Relaxed structures from a DFT study of an adlayer of C2H5 on Ni(111)

They can include metastable forms and reference structures, such as a clean host or a free molecule. Learned potentials proposed many of the starting structures, and made any amorphous part.

A slab (C6H15Ni64, net moment 38 μB), relaxed in rev-vdW-DF2 with the first 32 atoms held:
85
Lattice="9.8909 0 0 -4.9455 8.5658 0 0 0 22.5" pbc="T T F"
Ni 0 0 6
Ni 2.473 0 6
Ni 4.946 0 6
Ni 7.418 0 6
Ni -1.236 2.141 6
Ni 1.236 2.141 6
Ni 3.709 2.141 6
Ni 6.182 2.141 6
Ni -2.473 4.283 6
Ni 0 4.283 6
Ni 2.473 4.283 6
Ni 4.946 4.283 6
Ni -3.709 6.424 6
Ni -1.236 6.424 6
Ni 1.236 6.424 6
Ni 3.709 6.424 6
Ni 0 1.428 8.019
Ni 2.473 1.428 8.019
Ni 4.946 1.428 8.019
Ni 7.418 1.428 8.019
Ni -1.236 3.569 8.019
Ni 1.236 3.569 8.019
Ni 3.709 3.569 8.019
Ni 6.182 3.569 8.019
Ni -2.473 5.71 8.019
Ni 0 5.71 8.019
Ni 2.473 5.71 8.019
Ni 4.946 5.71 8.019
Ni -3.709 7.852 8.019
Ni -1.236 7.852 8.019
Ni 1.236 7.852 8.019
Ni 3.709 7.852 8.019
Ni 1.241 0.71 10.01
Ni 3.71 0.711 10.012
Ni 6.189 0.71 10.025
Ni 8.654 0.709 10.028
Ni 2.477 2.849 10.013
Ni 7.423 2.844 10.026
Ni -1.226 4.995 10.02
Ni 1.239 4.997 10.027
Ni 3.715 4.995 10.025
Ni 6.18 4.997 10.026
Ni 0.007 7.131 10.027
Ni 4.947 7.13 10.028
Ni -0.011 2.856 10.064
Ni 4.962 2.859 10.069
Ni -2.472 7.117 10.065
Ni 2.472 7.131 10.081
Ni 0.038 0.012 11.988
Ni 2.468 0.007 12.015
Ni 4.918 0.011 11.98
Ni 1.249 2.12 12.016
Ni 3.699 2.127 12.021
Ni 2.477 4.241 11.981
Ni -2.464 4.278 11.964
Ni 6.183 2.145 12.08
Ni 8.637 2.12 12.096
Ni 0.023 4.25 12.063
Ni 4.958 4.266 12.079
Ni -1.245 6.444 12.064
Ni 1.21 6.4 12.096
Ni 3.709 6.433 12.062
Ni 6.163 6.405 12.096
Ni 2.489 8.547 12.062
C 7.456 1.438 13.67
C 0.042 5.732 13.66
C 4.981 5.727 13.669
H 7.361 0.322 13.872
H 6.402 1.811 13.887
H -0.098 4.619 13.858
H 4.788 4.626 13.886
H -1.003 6.148 13.851
H 3.96 6.192 13.866
H -0.505 1.673 14.709
H -3.769 7.297 14.715
C 8.339 1.997 14.804
H -1.566 3.096 14.81
H -3.044 5.676 14.82
H 1.91 5.816 14.813
C 0.899 6.249 14.832
C 5.894 6.225 14.808
H 0.992 7.344 14.809
H 7.962 1.65 15.784
H 0.433 5.97 15.795
H 5.401 6.064 15.785

A slab (C6H15Ni64, net moment 38.2 μB), relaxed in rev-vdW-DF2 with the first 32 atoms held:
85
Lattice="9.8909 0 0 -4.9455 8.5658 0 0 0 22.5" pbc="T T F"
Ni 0 0 6
Ni 2.473 0 6
Ni 4.946 0 6
Ni 7.418 0 6
Ni -1.236 2.141 6
Ni 1.236 2.141 6
Ni 3.709 2.141 6
Ni 6.182 2.141 6
Ni -2.473 4.283 6
Ni 0 4.283 6
Ni 2.473 4.283 6
Ni 4.946 4.283 6
Ni -3.709 6.424 6
Ni -1.236 6.424 6
Ni 1.236 6.424 6
Ni 3.709 6.424 6
Ni 0 1.428 8.019
Ni 2.473 1.428 8.019
Ni 4.946 1.428 8.019
Ni 7.418 1.428 8.019
Ni -1.236 3.569 8.019
Ni 1.236 3.569 8.019
Ni 3.709 3.569 8.019
Ni 6.182 3.569 8.019
Ni -2.473 5.71 8.019
Ni 0 5.71 8.019
Ni 2.473 5.71 8.019
Ni 4.946 5.71 8.019
Ni -3.709 7.852 8.019
Ni -1.236 7.852 8.019
Ni 1.236 7.852 8.019
Ni 3.709 7.852 8.019
Ni 1.239 0.711 10.011
Ni 3.714 0.71 10.034
Ni 6.183 0.712 10.026
Ni 8.664 0.732 10.031
Ni 4.946 2.849 10.027
Ni 0.005 2.856 10.025
Ni -1.229 4.996 10.027
Ni 1.231 4.992 10.049
Ni 3.709 4.996 10.025
Ni 6.204 4.986 10.034
Ni -2.47 7.134 10.011
Ni 2.479 7.134 10.024
Ni 4.933 7.126 10.039
Ni 7.414 2.847 10.054
Ni 2.49 2.864 10.062
Ni 0.022 7.146 10.058
Ni 7.454 0.015 11.982
Ni 1.248 2.108 12.001
Ni 0.003 4.261 12.043
Ni 4.967 4.3 11.979
Ni -3.709 6.425 12.013
Ni -1.243 6.456 11.99
Ni -2.505 8.537 12.007
Ni -4.942 8.56 12.007
Ni 4.944 0.022 12.097
Ni 3.684 2.115 12.077
Ni 6.181 2.117 12.056
Ni -1.219 2.156 12.091
Ni 2.506 4.267 12.072
Ni 7.4 4.282 12.075
Ni 3.698 6.417 12.089
Ni 1.24 6.457 12.064
C 4.931 1.379 13.678
C -1.189 3.513 13.674
C 2.528 5.75 13.671
H 4.022 2.036 13.885
H 5.788 2.091 13.89
H -2.094 4.16 13.904
H -0.331 4.231 13.873
H 2.393 4.641 13.89
H 1.488 6.16 13.878
H 7.95 1.73 14.735
H -0.174 1.881 14.736
H 4.448 5.864 14.736
H 3.545 7.391 14.724
H -0.83 8.188 14.722
C 4.955 0.327 14.804
C -1.112 2.452 14.792
C 3.439 6.298 14.789
H 0.944 8.313 14.788
H 4.886 0.826 15.789
H -1.159 2.942 15.783
H 3.013 6.053 15.78

A slab (C8H20Ni64, net moment 37.4 μB), relaxed in rev-vdW-DF2 with the first 32 atoms held:
92
Lattice="9.8909 0 0 -4.9455 8.5658 0 0 0 22.5" pbc="T T F"
Ni 0 0 6
Ni 2.473 0 6
Ni 4.946 0 6
Ni 7.418 0 6
Ni -1.236 2.141 6
Ni 1.236 2.141 6
Ni 3.709 2.141 6
Ni 6.182 2.141 6
Ni -2.473 4.283 6
Ni 0 4.283 6
Ni 2.473 4.283 6
Ni 4.946 4.283 6
Ni -3.709 6.424 6
Ni -1.236 6.424 6
Ni 1.236 6.424 6
Ni 3.709 6.424 6
Ni 0 1.428 8.019
Ni 2.473 1.428 8.019
Ni 4.946 1.428 8.019
Ni 7.418 1.428 8.019
Ni -1.236 3.569 8.019
Ni 1.236 3.569 8.019
Ni 3.709 3.569 8.019
Ni 6.182 3.569 8.019
Ni -2.473 5.71 8.019
Ni 0 5.71 8.019
Ni 2.473 5.71 8.019
Ni 4.946 5.71 8.019
Ni -3.709 7.852 8.019
Ni -1.236 7.852 8.019
Ni 1.236 7.852 8.019
Ni 3.709 7.852 8.019
Ni 1.239 0.706 10.019
Ni 6.189 0.707 10.019
Ni -0.002 2.853 10.021
Ni 2.482 2.853 10.019
Ni 4.946 2.859 10.021
Ni 7.426 2.857 10.019
Ni -1.229 4.99 10.019
Ni 3.711 4.989 10.019
Ni -2.472 7.141 10.021
Ni 0.008 7.14 10.019
Ni 2.47 7.136 10.021
Ni 4.955 7.136 10.019
Ni 3.715 0.718 10.081
Ni 8.654 0.706 10.081
Ni 1.236 4.989 10.081
Ni 6.188 5.001 10.081
Ni 1.243 2.137 11.961
Ni 6.189 2.138 11.961
Ni -1.229 6.421 11.961
Ni 3.716 6.42 11.961
Ni 4.954 0.025 12.067
Ni -1.218 2.118 12.058
Ni 3.711 2.179 12.098
Ni -2.464 4.308 12.067
Ni -0.032 4.262 12.098
Ni 2.455 4.263 12.067
Ni 4.975 4.278 12.058
Ni 1.255 6.401 12.058
Ni -3.707 6.462 12.098
Ni 2.441 8.545 12.098
Ni 4.928 8.546 12.067
Ni -2.443 8.561 12.058
C 3.702 3.53 13.673
C -1.206 3.595 13.673
C -3.715 7.813 13.673
C 1.268 7.875 13.673
H -1.307 2.48 13.871
H -2.266 3.966 13.868
H 4.617 4.175 13.871
H 2.851 4.262 13.868
H 1.164 6.76 13.87
H 0.209 8.249 13.869
H -4.567 8.544 13.869
H -2.8 8.459 13.871
H 7.112 0.958 14.81
H 4.491 1.803 14.782
H 2.717 1.931 14.809
C 3.651 2.512 14.829
H 0.684 3.775 14.782
C -0.35 4.148 14.829
H -0.314 5.247 14.809
H -2.922 6.088 14.782
H 5.195 6.212 14.81
C -3.763 6.795 14.829
H 3.158 8.048 14.781
C 2.126 8.425 14.829
H 3.704 3.034 15.803
H -0.776 3.841 15.803
H -3.711 7.317 15.803
H 1.699 8.118 15.802

A slab (C8H20Ni64, net moment 37.7 μB), relaxed in rev-vdW-DF2 with the first 32 atoms held:
92
Lattice="9.8909 0 0 -4.9455 8.5658 0 0 0 22.5" pbc="T T F"
Ni 0 0 6
Ni 2.473 0 6
Ni 4.946 0 6
Ni 7.418 0 6
Ni -1.236 2.141 6
Ni 1.236 2.141 6
Ni 3.709 2.141 6
Ni 6.182 2.141 6
Ni -2.473 4.283 6
Ni 0 4.283 6
Ni 2.473 4.283 6
Ni 4.946 4.283 6
Ni -3.709 6.424 6
Ni -1.236 6.424 6
Ni 1.236 6.424 6
Ni 3.709 6.424 6
Ni 0 1.428 8.019
Ni 2.473 1.428 8.019
Ni 4.946 1.428 8.019
Ni 7.418 1.428 8.019
Ni -1.236 3.569 8.019
Ni 1.236 3.569 8.019
Ni 3.709 3.569 8.019
Ni 6.182 3.569 8.019
Ni -2.473 5.71 8.019
Ni 0 5.71 8.019
Ni 2.473 5.71 8.019
Ni 4.946 5.71 8.019
Ni -3.709 7.852 8.019
Ni -1.236 7.852 8.019
Ni 1.236 7.852 8.019
Ni 3.709 7.852 8.019
Ni 1.229 0.707 10.018
Ni 6.192 0.706 10.018
Ni -0.002 2.854 10.027
Ni 2.479 2.853 10.023
Ni 4.948 2.861 10.02
Ni 7.428 2.857 10.023
Ni -1.231 4.99 10.022
Ni 3.71 4.988 10.018
Ni -2.48 7.133 10.017
Ni 0.004 7.139 10.018
Ni 2.471 7.135 10.022
Ni 4.955 7.135 10.022
Ni 3.726 0.725 10.052
Ni 8.654 0.706 10.09
Ni 1.234 4.99 10.081
Ni 6.188 4.998 10.085
Ni 2.499 0.012 11.979
Ni 1.242 2.115 11.979
Ni 6.186 2.135 11.96
Ni -1.257 6.434 11.962
Ni 3.708 6.42 11.957
Ni 4.936 0.024 12.06
Ni -1.215 2.114 12.065
Ni 3.704 2.173 12.096
Ni -2.469 4.311 12.073
Ni -0.035 4.264 12.1
Ni 2.449 4.261 12.067
Ni 4.972 4.263 12.058
Ni 1.246 6.4 12.054
Ni 6.158 6.461 12.137
Ni -4.93 8.541 12.093
Ni 2.429 8.549 12.099
C 3.683 3.527 13.676
C -1.204 3.595 13.674
C 1.232 7.913 13.67
H 0.145 8.232 13.829
H -1.325 2.481 13.871
H -2.256 3.987 13.873
H 4.601 4.159 13.893
H 2.834 4.265 13.865
H 1.18 6.8 13.886
C 5.526 7.299 13.856
H 5.069 8.338 13.928
H 4.719 6.634 14.223
H -2.397 7.984 14.546
H 2.676 1.896 14.748
H 6.929 1.075 14.79
H 4.449 1.793 14.788
C 3.599 2.49 14.814
H 0.685 3.716 14.788
C -0.334 4.128 14.829
H -0.259 5.225 14.803
C -3.19 7.279 14.843
C 2.007 8.543 14.843
H -2.733 6.279 14.902
H 3.06 8.229 14.857
H 3.609 2.998 15.796
H -0.774 3.842 15.803
H 1.555 8.241 15.806
H -3.528 7.556 15.86

A slab (C8H20Ni64, net moment 37.3 μB), relaxed in rev-vdW-DF2 with the first 32 atoms held:
92
Lattice="9.8909 0 0 -4.9455 8.5658 0 0 0 22.5" pbc="T T F"
Ni 0 0 6
Ni 2.473 0 6
Ni 4.946 0 6
Ni 7.418 0 6
Ni -1.236 2.141 6
Ni 1.236 2.141 6
Ni 3.709 2.141 6
Ni 6.182 2.141 6
Ni -2.473 4.283 6
Ni 0 4.283 6
Ni 2.473 4.283 6
Ni 4.946 4.283 6
Ni -3.709 6.424 6
Ni -1.236 6.424 6
Ni 1.236 6.424 6
Ni 3.709 6.424 6
Ni 0 1.428 8.019
Ni 2.473 1.428 8.019
Ni 4.946 1.428 8.019
Ni 7.418 1.428 8.019
Ni -1.236 3.569 8.019
Ni 1.236 3.569 8.019
Ni 3.709 3.569 8.019
Ni 6.182 3.569 8.019
Ni -2.473 5.71 8.019
Ni 0 5.71 8.019
Ni 2.473 5.71 8.019
Ni 4.946 5.71 8.019
Ni -3.709 7.852 8.019
Ni -1.236 7.852 8.019
Ni 1.236 7.852 8.019
Ni 3.709 7.852 8.019
Ni 1.24 0.705 10.022
Ni 6.186 0.705 10.022
Ni -0.002 2.856 10.021
Ni 2.48 2.853 10.015
Ni 4.944 2.856 10.021
Ni 7.425 2.853 10.015
Ni -1.233 4.988 10.022
Ni 3.713 4.988 10.022
Ni -2.474 7.138 10.021
Ni 0.007 7.136 10.015
Ni 2.471 7.138 10.021
Ni 4.953 7.136 10.015
Ni 3.708 0.707 10.081
Ni 8.653 0.707 10.081
Ni 1.235 4.99 10.081
Ni 6.181 4.99 10.081
Ni 1.242 2.138 11.961
Ni 6.188 2.138 11.961
Ni -1.23 6.421 11.961
Ni 3.715 6.421 11.961
Ni -0.003 0.007 12.062
Ni 4.943 0.007 12.062
Ni -1.223 2.123 12.059
Ni 3.723 2.123 12.059
Ni -2.475 4.29 12.062
Ni -0.028 4.261 12.099
Ni 2.47 4.29 12.062
Ni 4.918 4.261 12.099
Ni -3.695 6.406 12.059
Ni 1.25 6.406 12.059
Ni -2.5 8.544 12.099
Ni 2.445 8.544 12.099
C -1.198 3.602 13.673
C 3.747 3.603 13.673
C -3.671 7.885 13.673
C 1.274 7.885 13.673
H -1.318 2.489 13.874
H 3.628 2.49 13.875
H -2.251 3.998 13.857
H 2.694 3.998 13.857
H -3.791 6.773 13.875
H 1.155 6.773 13.875
H -4.724 8.281 13.857
H 0.221 8.281 13.857
H 2.184 0.963 14.809
H 7.128 0.964 14.809
H 0.67 3.743 14.824
H 5.615 3.749 14.824
C -0.353 4.147 14.841
C 4.591 4.15 14.841
H -0.287 5.244 14.809
H 4.655 5.247 14.808
H -1.804 8.029 14.824
H 3.142 8.031 14.824
C -2.827 8.431 14.841
C 2.118 8.432 14.841
H -0.811 3.864 15.808
H 4.134 3.867 15.808
H -3.284 8.149 15.808
H 1.661 8.149 15.808

A slab (C8H20Ni64, net moment 37.6 μB), relaxed in rev-vdW-DF2 with the first 32 atoms held:
92
Lattice="9.8909 0 0 -4.9455 8.5658 0 0 0 22.5" pbc="T T F"
Ni 0 0 6
Ni 2.473 0 6
Ni 4.946 0 6
Ni 7.418 0 6
Ni -1.236 2.141 6
Ni 1.236 2.141 6
Ni 3.709 2.141 6
Ni 6.182 2.141 6
Ni -2.473 4.283 6
Ni 0 4.283 6
Ni 2.473 4.283 6
Ni 4.946 4.283 6
Ni -3.709 6.424 6
Ni -1.236 6.424 6
Ni 1.236 6.424 6
Ni 3.709 6.424 6
Ni 0 1.428 8.019
Ni 2.473 1.428 8.019
Ni 4.946 1.428 8.019
Ni 7.418 1.428 8.019
Ni -1.236 3.569 8.019
Ni 1.236 3.569 8.019
Ni 3.709 3.569 8.019
Ni 6.182 3.569 8.019
Ni -2.473 5.71 8.019
Ni 0 5.71 8.019
Ni 2.473 5.71 8.019
Ni 4.946 5.71 8.019
Ni -3.709 7.852 8.019
Ni -1.236 7.852 8.019
Ni 1.236 7.852 8.019
Ni 3.709 7.852 8.019
Ni 1.246 0.695 10.05
Ni 3.717 0.709 10.018
Ni 8.663 0.71 10.024
Ni 0.008 2.863 10.014
Ni 2.48 2.866 10.01
Ni 4.957 2.858 10.021
Ni 7.42 2.855 10.024
Ni 1.238 4.987 10.03
Ni 6.194 4.987 10.025
Ni -2.459 7.133 10.016
Ni 0.001 7.136 10.021
Ni 2.483 7.135 10.023
Ni 4.946 7.136 10.021
Ni 6.189 0.711 10.079
Ni -1.227 4.984 10.094
Ni 3.714 4.998 10.091
Ni 1.244 2.11 11.97
Ni -1.203 2.158 11.969
Ni 3.699 2.152 11.957
Ni -3.692 6.423 11.968
Ni -1.255 6.4 12.049
Ni 1.244 6.422 11.966
Ni 4.95 0.021 12.068
Ni 6.219 2.132 12.069
Ni 2.472 4.295 12.091
Ni 4.952 4.304 12.063
Ni 7.411 4.257 12.107
Ni 3.737 6.47 12.1
Ni 2.47 8.55 12.06
Ni -4.906 8.563 12.064
Ni -2.428 8.557 12.084
Ni 0.052 4.278 12.154
C 6.205 3.55 13.667
C 3.841 7.805 13.691
C -1.282 7.962 13.675
H 9.558 0.069 13.844
C 1.166 4.113 13.843
H 6.027 2.44 13.863
H 2.305 4.001 13.867
H 5.174 3.989 13.868
H -1.226 6.856 13.896
H -0.206 8.302 13.854
H 2.879 8.338 13.948
H 0.836 3.127 14.224
H 1.141 6.204 14.521
H 2.831 1.128 14.737
H 5.156 6.406 14.734
C 2.845 0.03 14.817
H -1.807 3.532 14.792
C 7.103 4.028 14.823
H -2.62 5.115 14.782
H 3.454 5.91 14.758
C 4.124 6.78 14.806
H -3.143 8.248 14.811
C 0.819 5.205 14.862
H -0.262 5.25 15.045
H 6.632 3.797 15.797
H 1.312 5.008 15.832
H 3.996 7.246 15.801
H -1.661 8.329 15.797

A slab (C10H25Ni64, net moment 37.5 μB), relaxed in rev-vdW-DF2 with the first 32 atoms held:
99
Lattice="9.8909 0 0 -4.9455 8.5658 0 0 0 22.5" pbc="T T F"
Ni 0 0 6
Ni 2.473 0 6
Ni 4.946 0 6
Ni 7.418 0 6
Ni -1.236 2.141 6
Ni 1.236 2.141 6
Ni 3.709 2.141 6
Ni 6.182 2.141 6
Ni -2.473 4.283 6
Ni 0 4.283 6
Ni 2.473 4.283 6
Ni 4.946 4.283 6
Ni -3.709 6.424 6
Ni -1.236 6.424 6
Ni 1.236 6.424 6
Ni 3.709 6.424 6
Ni 0 1.428 8.019
Ni 2.473 1.428 8.019
Ni 4.946 1.428 8.019
Ni 7.418 1.428 8.019
Ni -1.236 3.569 8.019
Ni 1.236 3.569 8.019
Ni 3.709 3.569 8.019
Ni 6.182 3.569 8.019
Ni -2.473 5.71 8.019
Ni 0 5.71 8.019
Ni 2.473 5.71 8.019
Ni 4.946 5.71 8.019
Ni -3.709 7.852 8.019
Ni -1.236 7.852 8.019
Ni 1.236 7.852 8.019
Ni 3.709 7.852 8.019
Ni 1.239 0.714 10.025
Ni 3.704 0.702 10.047
Ni 6.185 0.709 10.026
Ni 2.482 2.842 10.012
Ni 7.425 2.834 10.041
Ni 4.952 2.864 10.04
Ni -1.227 4.995 10.019
Ni 1.23 4.995 10.029
Ni 3.719 4.998 10.015
Ni 6.183 4.984 10.012
Ni -2.465 7.147 10.011
Ni 0.016 7.156 10.043
Ni 4.933 7.15 10.027
Ni 8.672 0.727 10.068
Ni -0.015 2.868 10.068
Ni 2.476 7.127 10.06
Ni -3.671 6.4 11.945
Ni 3.698 2.13 12.03
Ni 6.203 2.145 12.024
Ni 1.223 2.166 11.989
Ni -2.471 4.279 11.974
Ni 2.483 4.254 11.956
Ni -1.258 6.444 11.977
Ni 2.498 8.551 12.002
Ni 0.021 0.018 12.075
Ni 2.419 0.005 12.13
Ni 4.938 0.036 12.088
Ni 0.014 4.329 12.138
Ni 4.923 4.339 12.109
Ni 1.217 6.423 12.081
Ni 3.726 6.415 12.072
Ni 8.64 2.158 12.227
C 4.91 1.353 13.667
H 4.056 2.079 13.843
C 4.178 5.127 13.821
C 1.4 0.065 13.859
H 5.805 2.002 13.873
C 0.522 5.271 13.852
H 1.223 6.167 13.902
H 3.778 6.19 13.902
H -4.645 8.358 13.883
C 8.363 2.24 14.175
H 3.321 4.508 14.152
H 1.325 2.23 14.277
H 7.549 2.969 14.319
H 1.135 4.468 14.301
H -1.336 6.342 14.316
H -3.09 7.734 14.319
H 7.466 0.235 14.38
H -0.615 2.722 14.547
H 6.176 5.616 14.603
C 4.837 0.331 14.816
C 1.595 1.28 14.772
C -0.671 5.58 14.759
H 0.682 8.141 14.75
H -1.064 8.367 14.817
H -1.279 4.686 14.941
C 5.296 5.012 14.868
C 8.066 0.961 14.955
H 5.635 3.971 14.977
H 2.633 1.38 15.103
H 8.98 0.433 15.254
H 0.976 1.198 15.684
H -0.335 5.965 15.741
H 4.949 0.842 15.791
H 7.505 1.185 15.882
H 4.936 5.347 15.859

A slab (C10H25Ni64, net moment 37.3 μB), relaxed in rev-vdW-DF2 with the first 32 atoms held:
99
Lattice="9.8909 0 0 -4.9455 8.5658 0 0 0 22.5" pbc="T T F"
Ni 0 0 6
Ni 2.473 0 6
Ni 4.946 0 6
Ni 7.418 0 6
Ni -1.236 2.141 6
Ni 1.236 2.141 6
Ni 3.709 2.141 6
Ni 6.182 2.141 6
Ni -2.473 4.283 6
Ni 0 4.283 6
Ni 2.473 4.283 6
Ni 4.946 4.283 6
Ni -3.709 6.424 6
Ni -1.236 6.424 6
Ni 1.236 6.424 6
Ni 3.709 6.424 6
Ni 0 1.428 8.019
Ni 2.473 1.428 8.019
Ni 4.946 1.428 8.019
Ni 7.418 1.428 8.019
Ni -1.236 3.569 8.019
Ni 1.236 3.569 8.019
Ni 3.709 3.569 8.019
Ni 6.182 3.569 8.019
Ni -2.473 5.71 8.019
Ni 0 5.71 8.019
Ni 2.473 5.71 8.019
Ni 4.946 5.71 8.019
Ni -3.709 7.852 8.019
Ni -1.236 7.852 8.019
Ni 1.236 7.852 8.019
Ni 3.709 7.852 8.019
Ni 1.252 0.725 10.031
Ni 3.72 0.706 10.015
Ni 6.175 0.696 10.05
Ni 8.653 0.719 10.022
Ni 2.463 2.844 10.037
Ni 7.426 2.845 10.019
Ni 4.959 2.859 10.047
Ni -1.214 4.993 10.04
Ni 1.235 4.996 10.016
Ni 3.704 4.989 10.03
Ni 6.185 4.99 10.021
Ni -2.485 7.122 10.032
Ni 0.007 7.139 10.024
Ni 4.952 7.137 10.011
Ni 0.009 2.853 10.089
Ni 2.483 7.149 10.062
Ni 0.025 0.005 11.963
Ni 2.464 0.011 11.998
Ni 3.715 2.147 11.992
Ni 6.158 2.116 12.038
Ni 2.458 4.244 12.002
Ni -2.442 4.277 11.973
Ni -1.245 6.404 12.017
Ni 1.257 6.425 12.029
Ni 3.727 6.461 12.027
Ni 7.434 0.041 12.101
Ni -1.217 2.15 12.059
Ni 4.968 4.25 12.062
Ni 0.047 4.302 12.14
Ni 6.141 6.377 12.075
Ni -0.035 8.536 12.099
Ni 1.26 2.099 12.235
C 7.577 1.313 13.716
C 1.061 5.083 13.726
C 4.987 5.667 13.658
C -1.128 7.853 13.66
H 8.267 2.209 13.843
H 4.737 4.561 13.824
H 1.341 6.187 13.808
H -1.39 6.75 13.776
H -2.131 8.33 13.82
H 2.043 4.583 13.926
H 3.989 6.166 13.862
H 6.583 1.758 13.988
C 1.292 1.691 14.163
H 1.184 0.601 14.286
H 3.436 2.045 14.515
H 0.344 2.112 14.525
H 9.057 0.07 14.733
C 7.991 0.316 14.815
H -3.062 5.454 14.818
C 5.895 6.034 14.846
H 2.488 7.938 14.761
H 4.976 0.664 14.93
C 0.165 4.814 14.948
H -0.759 5.405 14.92
H -3.734 7.103 14.856
C -0.32 8.19 14.924
C 2.462 2.192 15.009
H -0.134 3.762 15.023
H 0.556 7.542 15.027
H 2.383 3.262 15.238
H 7.818 0.749 15.818
H 5.386 5.809 15.802
H -0.944 8.045 15.826
H 0.696 5.072 15.884
H 2.499 1.659 15.978

A slab (C10H25Ni64, net moment 37.6 μB), relaxed in rev-vdW-DF2 with the first 32 atoms held:
99
Lattice="9.8909 0 0 -4.9455 8.5658 0 0 0 22.5" pbc="T T F"
Ni 0 0 6
Ni 2.473 0 6
Ni 4.946 0 6
Ni 7.418 0 6
Ni -1.236 2.141 6
Ni 1.236 2.141 6
Ni 3.709 2.141 6
Ni 6.182 2.141 6
Ni -2.473 4.283 6
Ni 0 4.283 6
Ni 2.473 4.283 6
Ni 4.946 4.283 6
Ni -3.709 6.424 6
Ni -1.236 6.424 6
Ni 1.236 6.424 6
Ni 3.709 6.424 6
Ni 0 1.428 8.019
Ni 2.473 1.428 8.019
Ni 4.946 1.428 8.019
Ni 7.418 1.428 8.019
Ni -1.236 3.569 8.019
Ni 1.236 3.569 8.019
Ni 3.709 3.569 8.019
Ni 6.182 3.569 8.019
Ni -2.473 5.71 8.019
Ni 0 5.71 8.019
Ni 2.473 5.71 8.019
Ni 4.946 5.71 8.019
Ni -3.709 7.852 8.019
Ni -1.236 7.852 8.019
Ni 1.236 7.852 8.019
Ni 3.709 7.852 8.019
Ni 1.248 0.723 10.035
Ni 3.723 0.715 10.014
Ni 8.653 0.727 10.022
Ni 2.461 2.836 10.03
Ni 7.428 2.844 10.028
Ni -1.214 4.996 10.04
Ni 1.229 4.985 10.014
Ni 3.713 4.983 10.036
Ni 6.184 4.986 10.013
Ni -2.471 7.136 10.008
Ni 0.014 7.144 10.024
Ni 4.937 7.141 10.013
Ni 6.17 0.713 10.055
Ni 0 2.848 10.101
Ni 4.966 2.866 10.066
Ni 2.482 7.126 10.051
Ni 0.002 0.005 11.97
Ni 2.469 0.031 12.006
Ni 3.725 2.158 11.989
Ni 2.459 4.235 11.973
Ni -2.459 4.301 11.966
Ni -3.703 6.422 11.963
Ni -1.239 6.416 12.014
Ni 1.246 6.407 12.032
Ni 2.482 8.536 11.997
Ni 6.191 2.148 12.095
Ni 8.608 2.144 12.135
Ni 4.943 4.321 12.137
Ni 3.741 6.413 12.08
Ni -0.03 8.549 12.097
Ni 1.227 2.105 12.221
Ni 0.039 4.294 12.152
C -1.135 7.875 13.665
C 7.499 2.029 13.839
C 0.906 5.074 13.79
C 4.535 5.347 13.842
H 1.194 6.175 13.826
H -1.382 6.775 13.793
H -2.14 8.349 13.837
H 6.381 2.241 13.914
H 3.737 6.148 13.933
H 1.868 4.569 14.009
C 1.231 1.705 14.15
H 1.069 0.622 14.286
H 7.934 2.942 14.287
H 4.044 4.452 14.269
H 2.459 8.441 14.282
H -3.687 6.678 14.367
H 3.379 2.048 14.509
H 0.298 2.186 14.472
C 7.794 0.812 14.722
C 5.705 5.764 14.736
H 6.466 4.971 14.8
H 4.952 0.726 14.903
H 8.871 0.671 14.873
H -1.009 5.275 14.883
C -0.302 8.239 14.907
C 2.404 2.176 15.007
C -0.004 4.85 15.009
H 0.606 7.629 14.981
H -0.13 3.781 15.222
H 2.32 3.238 15.274
H 7.324 0.921 15.719
H 5.353 5.98 15.763
H -0.893 8.067 15.825
H 0.442 5.306 15.913
H 2.446 1.613 15.959
